Relaxed structures: amorphous SiO2/HfO2 with an oxide layer of 75% Al and 25% Mg

Each slab has the added oxide between SiO2 below and HfO2 above. Learned potentials melted, quenched and relaxed it. DFT then relaxed only its middle, for up to 12 steps.

A slab (Al6Hf24Mg2O107Si24), relaxed in r2SCAN:
163
Lattice="10.5 0 0 0 10.5 0 0 0 28" pbc="T T F"
O 3.771 7.743 5.053
O 9.585 5.311 5.156
O 9.933 0.17 5.331
O 9.465 2.635 5.279
O 1.26 6.575 5.33
O 5.697 9.625 5.333
O 1.648 9.165 5.431
O 7.476 1.032 5.694
Si 2.315 7.725 5.749
O 9.752 8.157 5.71
O 6.062 6.858 5.824
Si 5.131 8.196 5.84
Si 10.224 6.617 5.894
Si 9.016 1.282 6.047
O 4.958 1.707 6.03
Si 0.182 9.459 6.047
Si 9.757 3.975 6.085
Si 6.038 0.501 6.156
O 5.662 4.224 6.398
O 0.708 3.971 6.802
Si 4.71 3.021 6.968
O 3.136 3.356 6.996
Si 5.891 5.716 6.998
O 8.655 4.036 7.273
O 2.402 7.455 7.359
O 4.741 8.423 7.411
O 9.818 6.382 7.466
O 0.458 9.829 7.623
O 6.136 0.165 7.716
O 9.345 1.273 7.668
Si 1.774 3.389 7.867
O 4.539 5.926 7.89
O 7.151 5.95 7.987
Si 8.667 5.42 8.107
Si 3.788 7.325 8.166
O 1.317 1.88 8.298
Si 0.189 0.711 8.456
O 5.104 2.772 8.512
O 1.907 4.539 9.002
Si 6.223 10.343 9.286
O 9.002 5.179 9.653
O 3.15 6.966 9.664
O 7.152 9.116 9.793
O 4.699 10.084 9.805
O 6.737 1.251 9.936
Si 5.699 2.5 9.989
O 0.097 0.566 10.064
Si 2.156 5.724 10.091
O 0.709 6.239 10.639
O 6.361 3.776 10.741
Si 9.609 6.09 10.847
O 4.408 1.988 10.85
O 8.91 7.527 10.912
O 2.488 0.147 11.068
Si 4.093 0.386 11.093
Si 1.134 0.979 11.269
O 2.866 4.908 11.327
Si 7.74 8.624 11.254
O 1.535 2.55 11.377
Al 7.784 3.729 11.932
O 8.7 2.308 11.961
O 9.156 5.154 12.136
O 6.584 7.858 12.123
O 8.331 9.838 12.067
Si 2.174 3.739 12.297
Mg 4.962 4.588 12.319
O 4.757 10.375 12.424
O 0.393 0.496 12.659
Al 8.992 0.793 12.693
O 3.513 3.406 13.142
O 6.698 4.192 13.21
O 1.056 4.242 13.297
O 4.654 6.36 13.267
Si 5.943 7.375 13.538
O 1.671 7.081 13.608
Al 10.068 4.958 13.711
Al 4.274 10.162 14.071
Al 1.085 10.278 14.23
O 2.654 9.511 14.256
O 8.792 0.782 14.427
O 5.104 8.534 14.395
O 6.995 6.608 14.468
O 9.067 3.843 14.597
O 10.411 8.965 14.616
Hf 3.331 7.136 14.744
O 4.353 1.215 14.838
O 9.952 6.337 14.817
Si 0.591 7.484 14.751
Hf 7.194 4.667 15.133
Hf 3.869 3.072 15.151
O 0.924 1.046 15.428
O 5.473 3.959 15.589
O 3.057 5.338 15.623
Mg 8.79 9.655 15.649
Hf 9.428 2.178 15.781
O 1.581 7.548 16.058
O 7.805 3.143 16.698
O 8.779 0.644 16.976
O 3.255 2.597 16.966
O 7.14 5.758 17.016
O 4.235 7.187 17.037
O 8.273 8.297 16.963
O 0.319 2.803 17.135
Hf 1.888 1.031 17.326
Hf 2.268 6.192 17.512
O 0.332 5.644 17.58
Hf 8.996 6.445 17.592
O 3.07 10.012 17.553
Al 5.587 6.219 17.764
O 0.441 0.144 18.248
O 5.35 4.617 18.432
Si 9.453 0.638 18.468
O 5.703 9.796 18.495
Hf 7.201 3.51 18.61
O 2.323 4.587 18.719
Hf 4.038 8.742 18.668
Hf 3.873 3.192 18.804
Hf 0.301 3.86 18.792
O 8.889 4.666 18.802
Hf 7.385 8.851 18.798
O 9.167 2.136 19.137
O 5.756 7.303 19.138
O 2.443 7.383 19.068
O 2.138 2.051 19.193
O 5.667 2.229 19.169
O 8.823 7.291 19.258
O 8.708 10.117 19.394
O 0.344 3.329 20.86
O 3.849 3.328 20.854
O 7.348 3.329 20.857
O 0.349 8.58 20.87
O 3.851 8.581 20.87
O 7.352 8.583 20.872
O 0.348 0.802 21.058
O 3.848 0.801 21.057
O 7.348 0.802 21.065
O 0.35 6.054 21.058
O 3.85 6.054 21.053
O 7.349 6.057 21.059
Hf 2.098 1.918 21.34
Hf 5.598 1.917 21.342
Hf 9.098 1.92 21.346
Hf 2.1 7.171 21.351
Hf 5.599 7.172 21.351
Hf 9.1 7.172 21.352
Hf 0.348 4.583 22.444
Hf 3.848 4.581 22.439
Hf 7.347 4.581 22.442
Hf 0.348 9.836 22.453
Hf 3.848 9.835 22.454
Hf 7.348 9.834 22.457
O 2.099 3.29 22.81
O 5.597 3.287 22.811
O 9.095 3.289 22.817
O 2.098 8.542 22.824
O 5.6 8.539 22.826
O 9.101 8.542 22.828
O 2.098 0.485 22.875
O 5.595 0.483 22.878
O 9.099 0.485 22.879
O 2.1 5.73 22.872
O 5.596 5.729 22.872
O 9.098 5.73 22.872

A slab (Al6Hf24Mg2O107Si24), relaxed in r2SCAN:
163
Lattice="10.5 0 0 0 10.5 0 0 0 28" pbc="T T F"
O 0.125 0.099 5.043
O 0.422 7.996 5.1
O 2.744 9.601 5.249
O 8.546 9.056 5.346
O 8.246 1.367 5.467
Si 1.164 9.407 5.508
O 8.871 6.288 5.61
Si 9.131 0.048 5.749
O 7.656 3.997 5.651
Si 9.46 7.758 5.83
O 4.395 0.877 6.199
O 6.388 6.367 6.186
O 4.925 8.612 6.264
Si 7.702 5.45 6.386
Si 3.871 9.848 6.434
Si 7.792 2.586 6.457
O 3.899 6.18 6.907
Si 5.206 7.167 6.947
O 3.931 3.467 7.011
O 6.352 2.299 7.11
O 1.158 9.436 7.12
Si 4.771 2.083 7.242
O 9.299 10.493 7.379
O 9.624 7.905 7.465
O 8.867 2.793 7.668
Si 3.706 4.853 7.842
Si 10.282 9.322 7.926
O 7.91 5.144 7.991
O 3.472 9.816 8.022
O 2.251 5.004 8.541
O 5.641 7.363 8.512
O 4.45 1.598 8.755
Si 8.786 3.986 8.779
O 4.905 4.87 8.946
O 10.172 4.771 9.091
Si 3.456 0.419 9.189
O 10.446 9.346 9.524
O 2.049 1.133 9.572
Si 1.147 4.935 9.723
Si 5.234 6.285 9.688
O 8.152 3.383 10.101
O 3.846 6.776 10.309
O 1.293 3.494 10.525
O 3.937 10.213 10.505
O 1.368 6.28 10.636
Si 1.238 1.897 10.722
O 10.286 1.129 10.787
O 6.217 5.99 10.936
Si 10.084 9.966 10.974
O 7.086 1.181 11.204
O 8.543 9.589 11.37
Si 7.73 2.656 11.48
Si 2.726 6.813 11.469
O 5.833 9.263 11.888
Si 4.196 9.562 11.921
O 6.475 3.527 12.029
Si 7.179 10.245 11.962
O 3.139 8.318 12.093
O 0.615 9.485 12.108
O 1.633 1.762 12.346
Si 6.399 5.126 12.3
O 8.94 2.707 12.544
O 2.739 5.751 12.656
O 7.814 5.583 12.912
O 4.089 0.261 13.064
Al 10.445 2.141 13.189
O 5.275 5.185 13.473
O 7.204 0.017 13.556
Al 2.96 1.599 13.668
Al 0.829 9.974 13.77
O 9.951 0.6 13.902
Al 3.562 4.885 13.864
O 3.71 3.127 14.129
O 0.743 3.095 14.413
Si 8.323 5.861 14.422
O 8.936 7.325 14.454
Mg 5.401 9.928 14.45
O 2.066 0.44 14.681
O 4.269 8.406 14.769
O 9.489 4.844 14.878
Mg 5.85 3.866 15.02
O 0.921 8.79 15.062
Hf 8.271 0.679 15.171
O 7.075 5.575 15.427
O 3.4 5.824 15.444
O 6.806 2.217 15.506
Si 10.218 3.591 15.553
Al 9.931 8.042 15.631
Si 4.056 7.29 15.838
O 9.292 2.341 15.988
O 6.493 10.138 15.983
O 9.082 9.528 16.064
Hf 1.917 9.889 16.605
O 0.469 4.107 16.948
O 0.203 7.016 16.878
O 5.337 7.174 16.898
O 3.66 0.217 16.993
O 5.695 4.131 17.084
O 2.928 7.732 17.055
O 1.072 1.075 17.303
Hf 7.235 2.553 17.439
O 8.273 4.263 17.441
Hf 1.807 5.798 17.441
O 8.188 7.49 17.384
O 2.833 3.942 17.531
Hf 6.991 5.832 17.512
Hf 7.392 9.335 17.479
O 8.206 0.721 17.564
Al 1.817 2.533 18.017
O 0.477 9.336 18.257
Hf 9.951 0.648 18.736
O 5.649 2.156 18.667
Hf 4.497 4.03 18.71
Hf 9.822 7.569 18.734
O 5.746 9.301 18.692
Hf 4.462 0.451 18.764
Hf 9.732 4.159 18.847
Hf 4.402 7.629 18.779
O 0.552 5.808 19.016
O 5.653 5.819 19.043
O 0.457 2.523 19.135
O 3.151 5.944 19.067
O 3.158 2.165 19.199
O 8.641 9.333 19.25
O 8.473 2.454 19.254
O 8.474 5.895 19.274
O 3.244 9.295 19.285
O 4.388 0.587 20.883
O 9.64 0.589 20.895
O 4.388 4.094 20.888
O 9.639 4.091 20.896
O 4.387 7.587 20.885
O 9.64 7.585 20.895
O 1.861 0.587 21.081
O 7.112 0.588 21.085
O 1.858 4.091 21.076
O 7.113 4.089 21.085
O 1.858 7.585 21.081
O 7.112 7.589 21.088
Hf 2.977 2.34 21.363
Hf 8.23 2.338 21.376
Hf 2.978 5.838 21.368
Hf 8.23 5.84 21.379
Hf 2.976 9.336 21.365
Hf 8.228 9.339 21.377
Hf 0.395 0.587 22.476
Hf 5.638 0.587 22.47
Hf 0.396 4.088 22.477
Hf 5.642 4.089 22.473
Hf 0.393 7.586 22.48
Hf 5.637 7.588 22.474
O 4.345 2.339 22.837
O 9.6 2.338 22.85
O 4.344 5.847 22.846
O 4.345 9.34 22.838
O 9.601 9.34 22.849
O 1.542 2.341 22.892
O 6.786 2.338 22.897
O 1.542 5.833 22.899
O 6.786 5.837 22.901
O 9.597 5.844 22.856
O 1.543 9.335 22.898
O 6.787 9.339 22.901

A slab (Al6Hf24Mg2O107Si24), relaxed in r2SCAN:
163
Lattice="10.5 0 0 0 10.5 0 0 0 28" pbc="T T F"
O 7.008 1.477 5.095
O 7.602 4.289 5.128
O 7.91 9.407 5.18
O 3.692 1.853 5.295
O 3.615 4.779 5.396
O 8.846 6.849 5.353
O 2.352 7.379 5.471
O 5.194 10.15 5.499
O 0.074 8.82 5.704
Si 6.789 10.482 5.739
O 2.514 9.981 5.797
Si 7.038 2.917 5.865
Si 9.007 8.393 5.906
Si 3.836 0.393 6.049
Si 3.943 3.288 6.05
Si 7.943 5.652 6
Si 2.973 6.073 6.218
Si 1.629 8.667 6.191
O 6.534 6.389 6.313
O 5.534 3.272 6.405
O 8.116 2.613 7.031
O 1.665 5.462 6.969
O 4.109 6.675 7.224
O 2.869 3.189 7.279
O 8.678 5.124 7.364
O 6.96 10.434 7.36
O 8.649 8.45 7.505
O 0.127 3.354 7.583
Si 5.672 6.67 7.644
O 3.984 0.674 7.655
Si 1.584 4.051 7.747
O 1.655 8.47 7.818
Si 9.042 3.619 7.879
O 6.181 8.06 8.34
Si 7.398 9.168 8.28
O 5.913 5.393 8.612
O 5.892 2.299 8.894
Si 4.586 1.312 9.035
Si 0.947 8.408 9.27
O 8.475 3.312 9.37
O 1.811 4.123 9.371
O 10.227 7.382 9.563
O 0.399 9.9 9.605
O 3.446 2.081 9.837
O 7.645 9.704 9.775
O 5.145 0.105 10.022
Si 7.025 2.826 9.958
Si 6.487 5.613 10.15
O 7.981 6.242 10.301
O 2.173 8.015 10.288
O 0.908 1.862 10.371
Si 2.162 2.902 10.408
Si 6.613 0.058 10.705
O 6.464 4.11 10.776
O 5.386 6.605 10.785
Si 0.64 0.371 10.886
O 7.226 1.546 10.942
Si 9.365 6.896 10.88
O 2.002 10.252 11.616
Si 2.456 8.685 11.717
O 10.309 5.991 11.803
O 9.934 0.309 11.942
O 2.443 3.313 11.914
O 8.978 8.156 11.868
Si 4.584 6.735 12.175
O 4.065 8.415 12.15
O 6.58 9.877 12.196
O 3.226 5.91 12.292
O 1.535 8.135 12.934
Hf 8.656 9.673 12.971
Al 2.808 4.431 13.16
Al 0.711 6.533 13.178
O 5.58 6.284 13.319
Al 4.979 9.764 13.321
O 3.46 0.113 13.736
O 1.419 5.113 14.036
Mg 1.609 9.888 14.181
O 5.838 0.659 14.34
O 3.839 3.611 14.399
O 5.361 8.593 14.56
O 8.006 8.823 14.639
O 10.169 10.346 14.64
O 10.437 6.987 14.681
Hf 4.148 1.63 14.992
O 7.788 6.221 15.142
Hf 5.959 6.627 15.233
O 3.679 6.242 15.575
Al 8.977 7.434 15.555
O 2.573 8.792 15.68
Hf 6.447 9.845 15.812
O 2.271 1.096 15.943
Hf 0.774 5.515 16.008
Al 3.994 4.289 16.147
Si 9.553 10.409 16.175
O 8.021 0.457 16.324
Si 3.09 7.438 16.457
O 4.652 0.123 16.677
O 4.517 2.619 16.714
O 2.288 4.189 16.659
O 5.58 5.029 16.686
O 9.559 8.831 16.692
Al 2.935 10.144 16.732
O 10.325 3.949 16.788
O 6.366 8.02 16.762
O 9.63 6.375 17.02
O 10.309 0.917 17.228
O 1.728 6.961 17.25
Hf 1.235 2.474 17.395
O 3.91 7.899 17.775
O 7.974 3.369 18.399
O 2.594 9.975 18.416
Hf 6.351 4.597 18.54
Hf 4.345 1.316 18.618
Hf 9.482 4.714 18.561
Hf 9.302 7.864 18.583
O 2.627 2.151 18.67
Hf 5.934 8.137 18.706
Mg 8.992 1.615 18.757
O 7.897 6.01 18.796
O 7.727 8.979 18.772
Hf 2.062 8.19 19.03
O 0.032 2.898 19.117
O 0.298 9.148 19.121
O 5.458 2.844 19.217
O 5.254 9.943 19.229
O 5.388 6.257 19.263
O 0.217 6.358 19.292
O 9.243 1.035 20.849
O 3.993 1.052 20.849
O 3.994 4.546 20.842
O 9.243 4.535 20.843
O 9.243 8.038 20.847
O 3.993 8.054 20.846
O 1.272 1.045 21.044
O 6.523 1.043 21.042
O 1.272 4.543 21.044
O 6.522 4.543 21.038
O 1.27 8.047 21.046
O 6.522 8.046 21.04
Hf 0.158 2.792 21.33
Hf 5.407 2.793 21.327
Hf 0.16 6.292 21.329
Hf 5.41 6.295 21.324
Hf 0.156 9.795 21.333
Hf 5.406 9.795 21.331
Hf 2.743 1.048 22.436
Hf 7.992 1.038 22.433
Hf 2.748 4.545 22.431
Hf 7.995 4.538 22.428
Hf 2.745 8.048 22.433
Hf 7.993 8.038 22.431
O 4.041 2.801 22.804
O 9.287 2.786 22.801
O 4.044 6.298 22.797
O 9.292 6.282 22.802
O 4.038 9.799 22.806
O 9.287 9.783 22.807
O 1.597 2.797 22.86
O 6.846 2.791 22.855
O 1.603 6.297 22.855
O 6.85 6.291 22.852
O 1.596 9.8 22.862
O 6.845 9.791 22.859

A slab (Al6Hf24Mg2O107Si24), relaxed in r2SCAN:
163
Lattice="10.5 0 0 0 10.5 0 0 0 29" pbc="T T F"
O 9.705 2.914 5.546
O 0.666 5.363 5.464
O 2.442 7.147 5.833
O 4.953 0.424 5.904
O 10.183 0.298 5.973
O 7.594 1.298 5.984
O 0.193 8.203 6.07
O 2.316 9.972 6.071
Si 9.18 1.547 6.322
Si 10.303 4.247 6.279
O 4.221 5.457 6.312
Si 0.956 6.766 6.287
O 5.508 2.968 6.44
O 4.506 8.368 6.532
Si 0.749 9.684 6.536
Si 6.073 1.426 6.587
O 6.653 5.391 6.577
Si 3.874 9.891 6.607
O 9.153 5.271 6.738
Si 3.725 6.947 6.769
Si 5.353 4.503 6.957
O 0.578 3.699 7.601
Si 7.882 5.614 7.583
O 9.308 1.839 7.921
O 0.909 6.389 7.886
O 6.154 0.969 8.152
O 7.91 7.113 8.233
O 0.769 9.697 8.169
O 3.804 10.355 8.171
O 3.369 6.848 8.366
O 5.13 4.514 8.578
Si 10.492 2.656 8.696
O 7.689 4.542 8.804
Si 4.909 0.551 9.121
O 1.204 1.643 9.074
Si 2.011 6.292 9.072
Si 0.689 0.117 9.48
O 4.373 1.99 9.711
Si 6.333 4.776 9.662
Si 7.649 7.343 9.815
O 2.059 4.905 9.86
O 9.598 10.499 9.869
O 7.459 8.937 10.007
O 9.912 3.164 10.134
O 1.64 7.475 10.091
O 6.423 6.326 10.213
O 5.187 10.204 10.481
O 1.54 9.982 10.717
O 6.253 3.643 10.78
O 8.933 6.996 10.774
Si 8.39 10.026 10.789
Si 4.855 2.838 11.01
Si 1.748 8.495 11.297
Si 2.312 4.363 11.394
O 7.405 0.629 11.477
O 3.873 3.991 11.488
O 1.517 2.986 11.604
Si 10.407 2.741 11.664
Si 5.807 0.335 11.86
O 10.023 1.29 12.171
O 5.142 1.772 12.189
Si 9.359 7.674 12.178
O 8.893 9.246 12.159
O 0.484 7.845 12.3
O 2.851 8.201 12.407
O 1.987 5.449 12.497
O 9.869 3.77 12.833
O 5.747 10.003 13.192
Al 1.911 6.957 13.264
O 8.764 6.903 13.434
Mg 8.805 0.573 13.466
Si 9.965 3.231 14.376
O 8.742 2.176 14.673
O 0.907 2.678 14.832
Al 6.172 9.843 14.844
O 7.94 9.789 14.844
O 1.472 6.933 14.882
O 9.653 4.514 15.33
Hf 8.953 6.279 15.269
O 5.449 8.335 15.33
O 5.813 0.595 16.128
Al 2.008 2.663 16.131
O 9.887 7.835 16.134
Al 8.981 9.36 16.14
O 7.295 6.059 16.241
O 2.982 1.145 16.291
O 2.914 8.706 16.315
O 10.173 0.069 16.413
Mg 7.864 2.459 16.385
O 3.546 3.582 16.363
Al 1.256 7.754 16.379
Si 4.423 8.075 16.48
Al 4.622 2.007 16.554
O 6.028 3.022 17.09
O 4.333 6.642 17.215
O 1.379 3.533 17.612
O 1.514 6.471 17.611
O 8.292 3.917 17.813
Hf 6.632 5.011 17.789
O 4.873 9.045 17.811
O 8.158 9.166 17.782
Hf 2.896 10.233 17.826
O 8.211 1.193 17.904
Hf 2.938 5.017 17.858
O 1.103 8.962 17.925
Hf 6.467 0.124 18.288
O 4.457 1.203 18.33
Hf 10.126 0.063 18.376
O 1.517 0.934 18.627
O 4.769 4.654 18.562
O 6.58 6.734 19.071
O 9.832 6.745 19.305
Hf 8.303 2.725 19.436
Hf 1.147 7.547 19.4
Hf 8.252 7.877 19.434
Hf 1.042 2.781 19.463
Hf 4.96 2.867 19.48
Hf 4.666 7.67 19.451
O 3.013 6.522 19.618
O 6.539 1.512 19.726
O 9.921 1.517 19.741
O 3.143 9.182 19.749
O 2.932 3.638 19.796
O 6.66 4.02 19.913
O 6.484 9.249 19.872
O 9.943 9.212 19.915
O 10.017 3.981 19.954
O 4.765 2.795 21.547
O 8.264 2.799 21.547
O 1.271 8.048 21.534
O 4.765 8.047 21.545
O 8.264 8.049 21.538
O 1.262 2.798 21.552
O 1.268 0.078 21.731
O 4.769 0.074 21.744
O 8.266 0.076 21.738
O 1.27 5.323 21.736
O 4.768 5.323 21.737
O 8.268 5.326 21.735
Hf 3.018 4.207 22.031
Hf 6.518 4.209 22.026
Hf 10.017 4.211 22.032
Hf 3.017 9.46 22.023
Hf 6.518 9.461 22.028
Hf 10.018 9.464 22.017
Hf 1.267 1.543 23.132
Hf 4.768 1.546 23.133
Hf 8.268 1.548 23.131
Hf 1.27 6.8 23.12
Hf 4.769 6.794 23.128
Hf 8.269 6.799 23.123
O 10.02 0.399 23.548
O 3.017 2.84 23.507
O 6.515 2.84 23.502
O 10.011 2.843 23.509
O 3.012 8.092 23.498
O 6.521 8.089 23.5
O 10.019 8.094 23.488
O 3.014 0.397 23.552
O 6.52 0.398 23.559
O 3.02 5.649 23.553
O 6.519 5.647 23.551
O 10.019 5.654 23.55

A slab (Al6Hf24Mg2O107Si24), relaxed in r2SCAN:
163
Lattice="10.5 0 0 0 10.5 0 0 0 29" pbc="T T F"
O 9.567 7.525 5.414
O 6.724 8.22 5.393
O 1.742 6.793 5.87
O 4.538 7.1 5.914
Si 8.147 7.855 6.182
Si 5.357 8.448 6.331
Si 0.199 6.823 6.392
O 7.968 3.675 6.562
O 10.166 5.298 6.642
Si 3.17 6.574 6.642
O 4.016 9.436 6.673
O 5.403 3.307 6.843
O 6.979 1.038 6.855
O 3.407 5.007 6.894
O 7.877 6.436 7.027
O 8.493 9.266 6.964
Si 6.842 2.643 7.191
Si 8.683 5.002 7.248
O 6.141 8.973 7.688
Si 7.304 10.127 7.676
Si 4.506 4.257 7.809
O 0.11 7.643 7.794
O 3.148 7.397 8.047
Si 3.329 9.028 8.121
O 1.824 9.548 8.371
O 5.345 5.358 8.723
O 6.963 2.756 8.8
O 3.683 3.305 8.82
O 8.854 4.557 8.821
Si 0.592 8.653 8.958
O 7.638 0.006 9.202
O 9.391 1.949 9.448
O 4.172 9.455 9.437
O 10.077 9.801 9.441
Si 8.354 3.206 9.595
Si 9.042 0.412 9.891
O 0.912 7.755 10.22
Si 5.307 5.782 10.301
Si 3.723 3.279 10.462
O 4.677 7.203 10.625
O 6.802 5.707 10.892
Si 4.225 8.738 10.912
O 4.349 1.95 11.03
O 4.441 4.618 11.009
O 9.082 6.856 11.005
O 8.347 3.355 11.223
O 2.184 3.469 11.167
O 9.04 0.288 11.502
Si 0.047 7.318 11.483
O 2.817 8.752 11.716
O 5.273 9.626 11.709
Si 7.846 6.351 11.926
O 0.925 6.056 11.989
Al 4.863 0.743 12.194
Si 1.507 4.598 12.211
O 0.209 3.644 12.57
O 10.24 8.508 12.573
Si 9.039 3.731 12.656
Mg 1.833 1.879 12.785
O 7.207 7.546 12.784
Si 9.788 10.09 12.755
O 8.499 5.233 12.94
O 0.776 0.23 12.975
O 6.356 1.074 13.04
O 3.331 0.634 13.101
Al 2.349 9.688 13.08
O 2.684 4.769 13.31
O 8.776 2.797 13.947
O 8.717 10.38 13.96
Si 7.107 0.248 14.159
Si 6.754 7.73 14.351
O 4.615 3.14 14.452
O 2.268 8.749 14.548
O 2.046 2.734 14.61
Si 3.214 3.913 14.576
O 5.45 6.922 14.702
O 6.476 9.344 14.682
O 0.62 6.576 15.216
O 8.05 7.325 15.219
O 6.925 1.294 15.474
Al 5.759 2.681 15.63
Si 1.428 7.918 15.603
Hf 8.733 2.564 15.91
O 3.271 4.866 15.888
Al 9.557 7.076 15.913
Al 1.074 2.518 16.02
O 7.073 3.817 16
O 10.409 1.196 16.138
Mg 4.248 6.713 16.07
O 0.061 8.694 16.154
O 10.364 3.774 16.274
O 2.477 7.761 16.916
O 2.179 2.615 17.353
O 5.088 3.003 17.363
O 9.244 6.167 17.43
O 5.146 8.322 17.528
Hf 10.134 10.132 17.54
O 4.998 0.339 17.624
O 8.388 0.955 17.619
O 5.029 5.64 17.663
O 8.53 8.828 17.686
O 1.666 10.497 17.779
Hf 3.281 4.311 17.922
O 1.481 5.27 17.94
O 8.614 3.696 17.989
Hf 6.685 4.341 17.955
Al 10.26 4.595 17.987
Hf 3.425 9.524 17.96
Hf 6.743 9.667 17.998
O 0.116 8.246 18.994
Hf 1.676 1.671 19.12
Hf 5.057 1.723 19.143
O 0.112 3.008 19.088
Hf 8.793 7.251 19.117
Hf 1.606 6.891 19.151
Hf 5.152 7.024 19.178
Hf 8.723 2.073 19.261
O 6.722 2.918 19.381
O 3.319 8.153 19.388
O 6.852 8.208 19.403
O 10.269 0.523 19.515
O 3.402 2.913 19.454
O 6.936 5.712 19.49
O 3.405 0.349 19.619
O 6.76 0.369 19.616
O 3.412 5.641 19.601
O 10.258 5.715 19.653
O 1.608 1.559 21.27
O 5.119 1.56 21.267
O 8.613 1.566 21.267
O 1.616 6.808 21.262
O 5.111 6.811 21.265
O 8.612 6.813 21.262
O 1.613 4.279 21.458
O 5.112 4.281 21.455
O 8.612 4.286 21.462
O 1.611 9.531 21.459
O 5.112 9.533 21.464
O 8.611 9.536 21.458
Hf 3.363 5.397 21.745
Hf 6.861 5.4 21.745
Hf 10.364 5.398 21.745
Hf 3.361 0.145 21.75
Hf 6.862 0.151 21.752
Hf 10.361 0.151 21.751
Hf 5.113 2.814 22.849
Hf 1.611 8.059 22.848
Hf 8.611 8.063 22.847
Hf 1.612 2.812 22.853
Hf 8.612 2.813 22.854
Hf 5.111 8.06 22.851
O 3.364 1.517 23.22
O 6.866 1.519 23.227
O 10.359 1.518 23.228
O 3.362 6.764 23.22
O 6.861 6.768 23.219
O 10.364 6.767 23.216
O 3.363 3.959 23.275
O 6.86 3.962 23.274
O 10.363 3.961 23.277
O 3.359 9.207 23.279
O 6.862 9.209 23.277
O 10.36 9.208 23.275

A slab (Al6Hf24Mg2O107Si24), relaxed in r2SCAN:
163
Lattice="10.5 0 0 0 10.5 0 0 0 28" pbc="T T F"
O 8.241 4.316 5.006
O 5.349 4.508 5.138
O 0.232 5.026 5.125
O 10.277 2.437 5.527
O 2.716 5.594 5.539
O 0.695 7.567 5.595
Si 9.689 3.949 5.711
Si 6.854 4.629 5.82
O 0.072 10.287 5.774
Si 1.188 6.043 5.942
O 8.18 1.117 5.967
O 2.595 9.152 5.954
Si 3.985 4.705 6.064
O 5.634 1.477 6.187
Si 9.772 1.103 6.325
O 3.477 3.138 6.302
O 6.851 6.189 6.33
Si 0.996 9.025 6.262
O 5.046 8.304 6.767
Si 7.044 1.832 6.882
Si 4.295 1.884 6.999
O 6.988 3.467 6.972
Si 3.743 9.258 7.103
O 3.729 0.395 7.317
O 9.613 4.097 7.338
O 4.532 5.652 7.314
Si 5.669 6.847 7.269
O 0.929 5.877 7.553
O 0.747 9.041 7.873
O 9.845 1.242 7.977
O 7.288 1.22 8.378
O 4.702 2.615 8.384
Si 10.188 5.199 8.377
O 3.22 8.6 8.496
O 8.946 6.193 8.661
O 6.398 7.083 8.695
Si 1.708 8.609 9.121
Si 8.717 1.428 9.169
Si 7.739 6.759 9.547
O 0.386 4.752 9.754
O 1.436 7.178 9.772
Si 4.994 2.417 9.961
O 8.754 2.922 9.959
O 6.261 3.345 10.237
O 8.81 0.332 10.302
O 1.444 9.712 10.281
O 8.171 7.998 10.4
O 5.364 0.918 10.526
O 7.387 5.513 10.615
Si 1.15 5.872 10.687
O 3.779 3.026 10.817
Si 7.672 3.786 10.803
O 2.556 5.293 11.219
Al 8.534 9.429 11.232
Si 3.557 4.228 11.895
O 0.15 6.277 11.851
Si 1.088 9.616 11.862
Si 5.978 0.575 11.996
O 6.816 9.562 12.076
O 10.029 9.249 12.156
O 4.945 4.95 12.34
O 7.71 4.055 12.42
Al 6.581 5.478 12.368
O 7.142 1.555 12.453
O 1.896 0.316 12.624
O 1.941 8.408 12.6
O 4.529 8.341 12.696
O 4.745 0.426 13.04
O 2.856 3.513 13.186
O 6.887 7.082 13.206
Si 6.007 8.532 13.223
Al 3.316 9.568 13.202
Hf 0.455 7.212 13.587
Mg 1.501 1.864 13.773
O 10.325 2.907 13.858
Hf 8.36 2.059 14.018
O 9.299 6.118 14.297
O 8.993 0.336 14.567
O 1.389 5.856 14.566
O 6.112 9.212 14.669
Al 3.407 3.749 14.83
Al 7.804 6.777 14.855
O 0.404 8.732 14.905
O 3.298 9.855 14.938
Hf 5.105 0.576 15.243
Hf 10.274 4.453 15.223
O 6.768 1.8 15.35
O 4.079 2.236 15.257
O 8.423 3.693 15.28
O 3.918 5.359 15.364
O 6.619 5.617 15.416
Al 9.441 9.488 15.573
O 1.504 1.211 15.737
O 1.855 3.76 15.737
O 8.183 8.186 15.817
Si 5.255 5.544 16.287
Hf 1.89 9.677 16.436
Hf 2.066 6.002 16.613
Si 1.457 2.47 16.741
Hf 7.195 3.327 16.82
O 0.073 5.926 16.891
O 2.417 7.828 16.918
O 10.433 3.024 16.968
O 5.305 4.047 17.031
O 10.39 9.966 17.009
O 5.194 10.298 17.088
O 5.149 6.88 17.151
Hf 6.58 8.554 17.411
O 8.316 4.69 17.862
O 7.785 9.979 17.928
O 2.414 2.506 17.998
O 2.85 10.228 18.099
O 7.846 2.161 18.186
O 2.967 5.171 18.164
O 7.604 7.285 18.436
Hf 9.379 6.461 18.631
Si 4.385 10.335 18.612
Hf 9.448 3.169 18.824
Hf 4.017 3.422 18.816
Hf 9.483 10.118 18.799
Mg 4.237 6.605 18.933
O 4.832 1.366 19.146
O 5.113 8.847 19.068
O 10.258 8.291 19.198
O 10.364 1.388 19.268
O 5.204 4.902 19.387
O 10.43 4.885 19.357
O 3.944 3.176 20.912
O 9.194 3.17 20.913
O 3.943 6.671 20.912
O 9.193 6.673 20.912
O 3.942 10.17 20.911
O 9.192 10.172 20.913
O 1.224 3.171 21.109
O 6.472 3.171 21.11
O 1.222 6.667 21.109
O 6.472 6.673 21.108
O 1.22 10.169 21.109
O 6.473 10.172 21.109
Hf 0.108 1.421 21.395
Hf 5.36 1.421 21.393
Hf 0.108 4.918 21.396
Hf 5.358 4.922 21.396
Hf 0.107 8.418 21.395
Hf 5.358 8.422 21.395
Hf 2.696 3.17 22.499
Hf 7.946 3.171 22.499
Hf 2.696 6.668 22.499
Hf 7.944 6.671 22.498
Hf 2.695 10.169 22.496
Hf 7.946 10.171 22.5
O 1.551 1.421 22.922
O 3.992 1.422 22.864
O 6.8 1.42 22.924
O 9.243 1.424 22.87
O 1.549 4.919 22.925
O 3.992 4.924 22.871
O 6.799 4.922 22.923
O 9.24 4.922 22.867
O 1.551 8.419 22.919
O 3.993 8.421 22.869
O 6.801 8.423 22.922
O 9.243 8.421 22.871
